Relaxed structures: Ibam Ba2ZnSb2(010) on I-42d CuInS2(101)

2 cells of Ba2ZnSb2(010) on 3 of CuInS2(101), with [001] along [11-1]; the film is strained by +4.6% and −2.8% in the plane and −0.5% along its normal. The learned potential PET-MAD placed the film on the substrate, for up to three pairs of terminations. DFT then relaxed up to 6 Å on each side of the interface, with the rest of the substrate held and the rest of the film rigid, and the same atoms of each slab alone.

The interface (32 Ba, 30 Cu, 30 In, 60 S, 32 Sb and 16 Zn atoms), relaxed in r2SCAN+rVV10:
200
Lattice="-2.7485 6.1944 0 -13.7427 -6.1944 0 0 0 64" pbc="T T F"
S -12.278 -4.136 6.723
S -9.529 2.058 6.723
S -4.032 2.058 6.723
Cu -13.749 -5.532 7.359
Cu -11 0.662 7.359
Cu -5.503 0.662 7.359
Cu -13.433 -2.775 8.011
Cu -7.936 -2.775 8.011
Cu -5.187 3.42 8.011
S -12.501 -0.626 8.19
S -7.004 -0.626 8.19
S -1.507 -0.626 8.19
In -11.098 -4.754 8.771
In -8.35 1.441 8.771
In -2.853 1.441 8.771
S -15.016 -2.957 9.554
S -9.519 -2.957 9.554
S -6.77 3.237 9.554
In -10.993 -1.04 10.139
In -5.496 -1.04 10.139
In -2.747 5.154 10.139
S -12.349 -5.336 10.878
S -9.6 0.859 10.878
S -4.103 0.859 10.878
Cu -13.73 -3.565 11.361
Cu -8.233 -3.566 11.361
Cu -5.484 2.629 11.361
S -12.528 -1.709 11.972
S -7.031 -1.709 11.972
S -4.282 4.486 11.972
Cu -13.743 0.145 12.588
Cu -8.246 0.145 12.588
Cu -2.749 0.145 12.588
S -9.62 -4.267 13.061
S -6.871 1.927 13.061
S -1.374 1.927 13.061
In -10.994 -2.343 13.82
In -5.497 -2.343 13.82
In -2.749 3.852 13.82
S -14.957 -0.489 14.436
S -9.46 -0.489 14.436
S -3.963 -0.489 14.436
In -13.743 -4.83 15.051
In -10.994 1.364 15.051
In -5.497 1.364 15.051
S -12.368 -2.906 15.81
S -6.871 -2.906 15.81
S -4.123 3.289 15.81
Cu -13.743 -1.123 16.283
Cu -8.246 -1.123 16.283
Cu -2.748 -1.123 16.283
S -12.528 0.73 16.899
S -7.031 0.73 16.899
S -1.534 0.73 16.899
Cu -10.994 -3.611 17.515
Cu -8.246 2.584 17.515
Cu -2.749 2.584 17.515
S -15.117 -1.828 17.987
S -9.62 -1.828 17.987
S -4.123 -1.828 17.987
In -13.743 -6.098 18.746
In -10.994 0.097 18.746
In -5.497 0.096 18.746
S -12.209 -4.244 19.362
S -9.46 1.95 19.362
S -3.963 1.95 19.362
In -13.743 -2.391 19.978
In -8.246 -2.391 19.978
In -5.497 3.803 19.978
S -12.368 -0.467 20.736
S -6.871 -0.467 20.736
S -1.374 -0.467 20.736
Cu -10.994 -4.878 21.209
Cu -8.246 1.316 21.209
Cu -2.749 1.316 21.209
S -9.78 -3.025 21.825
S -7.031 3.17 21.825
S -1.534 3.17 21.825
Cu -10.994 -1.171 22.441
Cu -5.497 -1.171 22.441
Cu -2.749 5.023 22.441
S -15.117 0.611 22.914
S -9.62 0.611 22.914
S -4.123 0.611 22.914
In -13.743 -3.659 23.672
In -8.246 -3.659 23.672
In -5.497 2.536 23.672
S -12.209 -1.805 24.288
S -6.712 -1.805 24.288
S -3.963 4.389 24.288
In -13.743 0.048 24.904
In -8.246 0.048 24.904
In -2.749 0.048 24.904
S -6.892 1.956 25.633
S -9.651 -4.198 25.682
S -1.32 1.945 25.692
Cu -2.68 3.762 26.101
Cu -11.094 -2.463 26.226
Cu -8.347 3.661 26.188
S -4.268 -0.706 26.666
S -15.315 -0.532 26.745
S -9.853 -0.545 26.674
Cu -5.48 1.144 27.212
Cu -13.721 -4.849 27.514
Cu -11.129 1.256 27.474
S -4.037 2.827 27.705
S -12.414 -3.018 28.041
S -9.602 2.93 27.969
In -8.107 -1.144 28.303
In -5.322 4.813 28.341
In -13.963 -1.159 28.725
S -6.565 0.612 29.15
S -1.152 0.431 29.301
S -12.487 0.815 29.292
In -3.099 1.879 29.85
In -8.059 2.429 29.948
In -10.986 -3.3 30.127
S -3.993 -1.73 30.28
S -9.518 -1.252 30.27
S -15.483 -2.245 30.376
Ba -6.992 -0.754 31.983
Ba -4.27 4.493 32.191
Ba -11.457 0.65 32.254
Ba -14.004 -3.905 32.515
Sb -3.803 1.019 32.651
Sb -8.364 2.382 32.833
Sb -10.73 -2.657 32.999
Sb -14.748 -0.477 33.048
Zn -5.957 1.816 34.104
Zn -4.545 -1.488 34.181
Zn -11.374 -4.677 34.641
Zn -12.823 -1.526 34.587
Sb -6.534 -0.436 35.702
Sb -5.246 3.904 35.738
Sb -11.891 0.661 35.968
Sb -13.562 -3.705 36.051
Ba -9.883 -2.106 36.248
Ba -3.226 1.078 36.196
Ba -8.654 2.27 36.248
Ba -15.662 -0.916 36.304
Ba -13.46 -3.619 39.458
Ba -6.589 -0.522 39.458
Ba -12.084 0.72 39.457
Ba -5.213 3.817 39.457
Sb -10.03 -2.083 39.803
Sb -15.513 -0.815 39.8
Sb -3.159 1.014 39.803
Sb -8.642 2.282 39.8
Zn -7.96 -3.001 41.379
Zn -9.333 0.098 41.368
Zn -1.089 0.096 41.379
Zn -2.462 3.196 41.368
Sb -14.133 -3.913 42.942
Sb -7.262 -0.816 42.942
Sb -11.403 1.012 42.943
Sb -4.531 4.11 42.943
Ba -10.71 -2.378 43.285
Ba -14.831 -0.523 43.286
Ba -3.838 0.719 43.285
Ba -7.959 2.574 43.286
Ba -14.146 -3.925 46.51
Ba -7.274 -0.828 46.51
Ba -11.399 1.026 46.511
Ba -4.527 4.124 46.511
Sb -10.703 -2.363 46.853
Sb -14.84 -0.535 46.856
Sb -3.832 0.734 46.853
Sb -7.969 2.562 46.856
Zn -11.395 -4.547 48.421
Zn -12.77 -1.452 48.432
Zn -4.524 -1.45 48.421
Zn -5.899 1.645 48.432
Sb -13.464 -3.633 49.996
Sb -6.593 -0.536 49.996
Sb -12.072 0.733 49.995
Sb -5.201 3.83 49.995
Ba -10.021 -2.072 50.339
Ba -15.52 -0.829 50.338
Ba -3.15 1.025 50.339
Ba -8.648 2.268 50.338
Ba -13.43 -3.602 53.524
Ba -6.559 -0.505 53.524
Ba -12.113 0.717 53.522
Ba -5.241 3.814 53.522
Sb -10.045 -2.065 53.898
Sb -15.491 -0.815 53.898
Sb -3.174 1.032 53.898
Sb -8.62 2.283 53.898
Zn -7.96 -2.988 55.408
Zn -9.332 0.108 55.417
Zn -1.089 0.109 55.408
Zn -2.46 3.205 55.417
Sb -14.124 -3.913 56.994
Sb -7.253 -0.816 56.994
Sb -11.408 1.035 56.99
Sb -4.536 4.132 56.99
Ba -10.621 -2.327 57.315
Ba -14.928 -0.558 57.322
Ba -3.75 0.77 57.315
Ba -8.057 2.539 57.322

The strained slab of Ibam Ba2ZnSb2(010) alone (32 Ba, 32 Sb and 16 Zn atoms), relaxed in r2SCAN+rVV10:
80
Lattice="-2.7485 6.1944 0 -13.7427 -6.1944 0 0 0 38.4" pbc="T T F"
Ba -14.075 -3.888 6.79
Ba -7.204 -0.79 6.791
Ba -11.505 0.978 6.786
Ba -4.634 4.075 6.788
Sb -10.693 -2.374 7.089
Sb -14.88 -0.534 7.088
Sb -3.822 0.723 7.09
Sb -8.009 2.564 7.089
Zn -11.414 -4.552 8.669
Zn -12.786 -1.454 8.664
Zn -4.543 -1.454 8.67
Zn -5.916 1.644 8.665
Sb -13.497 -3.627 10.213
Sb -6.626 -0.53 10.214
Sb -12.077 0.718 10.212
Sb -5.206 3.816 10.213
Ba -10.014 -2.069 10.544
Ba -15.562 -0.842 10.542
Ba -3.142 1.03 10.544
Ba -8.693 2.254 10.542
Ba -13.475 -3.631 13.764
Ba -6.604 -0.534 13.764
Ba -12.099 0.709 13.764
Ba -5.228 3.806 13.764
Sb -10.045 -2.095 14.11
Sb -15.528 -0.826 14.107
Sb -3.174 1.002 14.11
Sb -8.657 2.271 14.107
Zn -7.975 -3.013 15.686
Zn -9.348 0.087 15.675
Zn -1.104 0.085 15.686
Zn -2.477 3.184 15.675
Sb -14.148 -3.924 17.249
Sb -7.277 -0.827 17.249
Sb -11.418 1.001 17.25
Sb -4.546 4.098 17.25
Ba -10.725 -2.389 17.592
Ba -14.846 -0.535 17.593
Ba -3.853 0.708 17.592
Ba -7.974 2.562 17.593
Ba -14.161 -3.937 20.817
Ba -7.289 -0.84 20.817
Ba -11.414 1.015 20.817
Ba -4.542 4.112 20.817
Sb -10.718 -2.375 21.16
Sb -14.855 -0.546 21.163
Sb -3.847 0.722 21.16
Sb -7.984 2.551 21.163
Zn -11.41 -4.559 22.728
Zn -12.785 -1.464 22.739
Zn -4.538 -1.462 22.728
Zn -5.914 1.633 22.739
Sb -13.479 -3.645 24.303
Sb -6.608 -0.548 24.303
Sb -12.087 0.721 24.302
Sb -5.216 3.818 24.302
Ba -10.036 -2.083 24.646
Ba -15.535 -0.841 24.645
Ba -3.165 1.014 24.646
Ba -8.663 2.256 24.645
Ba -13.445 -3.613 27.831
Ba -6.574 -0.516 27.831
Ba -12.127 0.706 27.829
Ba -5.256 3.803 27.829
Sb -10.06 -2.077 28.205
Sb -15.506 -0.826 28.205
Sb -3.189 1.02 28.205
Sb -8.635 2.271 28.205
Zn -7.975 -2.999 29.715
Zn -9.347 0.096 29.724
Zn -1.103 0.098 29.715
Zn -2.475 3.194 29.724
Sb -14.139 -3.924 31.301
Sb -7.268 -0.827 31.301
Sb -11.423 1.024 31.297
Sb -4.551 4.121 31.297
Ba -10.636 -2.339 31.621
Ba -14.943 -0.569 31.629
Ba -3.765 0.758 31.621
Ba -8.072 2.528 31.629

The interface (32 Ba, 30 Cu, 30 In, 60 S, 32 Sb and 16 Zn atoms), relaxed in r2SCAN+rVV10:
200
Lattice="-2.7485 6.1944 0 -13.7427 -6.1944 0 0 0 64" pbc="T T F"
S -12.39 -0.529 6.563
S -6.893 -0.529 6.563
S -1.396 -0.528 6.563
S -14.881 -2.906 7.763
S -9.383 -2.906 7.763
In -13.353 1.217 7.847
In -7.856 1.217 7.847
In -2.358 1.217 7.847
S -6.635 3.288 7.763
In -10.977 -1.175 8.428
In -5.48 -1.175 8.428
In -2.731 5.019 8.428
S -12.477 -5.368 9.345
S -9.729 0.827 9.345
S -4.232 0.827 9.345
Cu -13.845 -3.522 9.703
Cu -8.348 -3.522 9.703
Cu -5.6 2.672 9.703
S -12.506 -1.733 10.347
S -7.009 -1.733 10.347
S -4.26 4.461 10.347
Cu -13.725 0.115 10.949
Cu -8.227 0.115 10.949
Cu -2.73 0.115 10.949
S -9.634 -4.272 11.459
S -6.885 1.922 11.459
S -1.388 1.922 11.459
In -10.994 -2.343 12.207
In -5.497 -2.343 12.207
In -2.749 3.852 12.207
S -14.957 -0.489 12.823
S -9.46 -0.489 12.823
S -3.963 -0.489 12.823
In -13.743 -4.83 13.438
In -10.994 1.364 13.438
In -5.497 1.364 13.438
S -12.368 -2.906 14.197
S -6.871 -2.906 14.197
S -4.123 3.289 14.197
Cu -13.743 -1.123 14.67
Cu -8.246 -1.123 14.67
Cu -2.748 -1.123 14.67
S -12.528 0.73 15.286
S -7.031 0.73 15.286
S -1.534 0.73 15.286
Cu -10.994 -3.611 15.902
Cu -8.246 2.584 15.902
Cu -2.749 2.584 15.902
S -15.117 -1.828 16.374
S -9.62 -1.828 16.374
S -4.123 -1.828 16.374
In -13.743 -6.098 17.133
In -10.994 0.097 17.133
In -5.497 0.096 17.133
S -12.209 -4.244 17.749
S -9.46 1.95 17.749
S -3.963 1.95 17.749
In -13.743 -2.391 18.365
In -8.246 -2.391 18.365
In -5.497 3.803 18.365
S -12.368 -0.467 19.123
S -6.871 -0.467 19.123
S -1.374 -0.467 19.123
Cu -10.994 -4.878 19.596
Cu -8.246 1.316 19.596
Cu -2.749 1.316 19.596
S -9.78 -3.025 20.212
S -7.031 3.17 20.212
S -1.534 3.17 20.212
Cu -10.994 -1.171 20.828
Cu -5.497 -1.171 20.828
Cu -2.749 5.023 20.828
S -15.117 0.611 21.301
S -9.62 0.611 21.301
S -4.123 0.611 21.301
In -13.743 -3.659 22.059
In -8.246 -3.659 22.059
In -5.497 2.536 22.059
S -12.209 -1.805 22.675
S -6.712 -1.805 22.675
S -3.963 4.389 22.675
In -13.743 0.048 23.291
In -8.246 0.048 23.291
In -2.749 0.048 23.291
S -9.62 -4.222 24.05
S -6.871 1.973 24.05
S -1.374 1.973 24.05
Cu -10.994 -2.439 24.523
Cu -5.497 -2.439 24.523
Cu -2.749 3.755 24.523
S -15.277 -0.586 25.138
S -9.78 -0.586 25.138
S -4.282 -0.586 25.138
Cu -13.736 -4.925 25.742
Cu -10.958 1.293 25.731
Cu -5.468 1.287 25.737
S -12.353 -3.15 26.199
S -9.609 3.072 26.245
S -4.138 3.096 26.214
In -13.743 -1.258 26.977
In -8.254 -1.22 27.013
In -2.816 -1.245 27.029
S -12.213 0.62 27.543
S -1.334 0.672 27.506
S -6.731 0.658 27.554
In -11.012 -3.737 28.214
In -8.234 2.508 28.256
In -2.795 2.553 28.25
Cu -13.468 -6.015 28.916
S -15.092 -1.72 29.036
Cu -10.63 0.137 29.001
S -9.582 -1.864 29.096
S -4.163 -1.718 29.119
Cu -5.237 0.228 29.144
S -12.582 -4.275 29.95
S -4.306 2.022 30.047
S -9.583 1.743 30.147
Cu -8.744 -3.349 30.596
Cu -13.661 -2.417 30.63
Cu -5.316 3.947 30.686
Ba -5.599 -2.506 32.411
Ba -9.856 -0.563 32.439
Ba -12.485 -5.605 32.613
Ba -2.826 2.421 32.634
Sb -6.428 0.824 32.905
Sb -4.925 5.178 32.869
Sb -9.106 -3.917 33.026
Sb -13.29 -2.137 33.076
Zn -4.361 -0.063 34.407
Zn -5.669 2.974 34.434
Zn -11.168 -3.054 34.521
Zn -12.56 0.045 34.56
Sb -4.981 -2.231 35.999
Sb -10.483 -0.876 36.031
Sb -3.581 2.081 36.035
Sb -11.897 -5.234 36.075
Ba -8.376 -3.662 36.399
Ba -13.97 -2.481 36.441
Ba -1.598 -0.718 36.357
Ba -7.066 0.568 36.36
Ba -11.867 -5.29 39.603
Ba -4.996 -2.193 39.603
Ba -10.491 -0.951 39.603
Ba -3.62 2.147 39.603
Sb -8.437 -3.754 39.948
Sb -13.92 -2.486 39.945
Sb -1.565 -0.657 39.948
Sb -7.048 0.612 39.945
Zn -7.74 -1.572 41.514
Zn -9.115 1.523 41.524
Zn -0.869 1.525 41.514
Zn -2.244 4.62 41.524
Sb -12.54 -5.584 43.087
Sb -5.669 -2.487 43.087
Sb -9.809 -0.658 43.089
Sb -2.938 2.439 43.089
Ba -9.117 -4.048 43.43
Ba -13.238 -2.194 43.432
Ba -2.245 -0.951 43.43
Ba -6.366 0.903 43.432
Ba -12.553 -5.596 46.656
Ba -5.681 -2.499 46.656
Ba -9.806 -0.644 46.656
Ba -2.934 2.453 46.656
Sb -9.11 -4.034 46.998
Sb -13.247 -2.205 47.001
Sb -2.239 -0.937 46.998
Sb -6.375 0.892 47.001
Zn -11.177 -3.123 48.577
Zn -12.55 -0.024 48.567
Zn -4.306 -0.026 48.577
Zn -5.679 3.073 48.567
Sb -11.871 -5.304 50.142
Sb -5 -2.207 50.142
Sb -10.479 -0.938 50.14
Sb -3.607 2.159 50.14
Ba -8.428 -3.743 50.485
Ba -13.927 -2.5 50.483
Ba -1.556 -0.645 50.485
Ba -7.055 0.597 50.483
Ba -11.837 -5.273 53.669
Ba -4.966 -2.175 53.669
Ba -10.519 -0.954 53.668
Ba -3.648 2.144 53.668
Sb -8.452 -3.736 54.043
Sb -13.898 -2.485 54.043
Sb -1.58 -0.639 54.043
Sb -7.027 0.612 54.043
Zn -7.739 -1.563 55.562
Zn -9.115 1.536 55.554
Zn -0.867 1.534 55.562
Zn -2.244 4.633 55.554
Sb -12.531 -5.583 57.139
Sb -5.66 -2.486 57.139
Sb -9.815 -0.636 57.136
Sb -2.943 2.462 57.136
Ba -9.028 -3.998 57.46
Ba -13.335 -2.229 57.468
Ba -2.156 -0.901 57.46
Ba -6.464 0.869 57.468
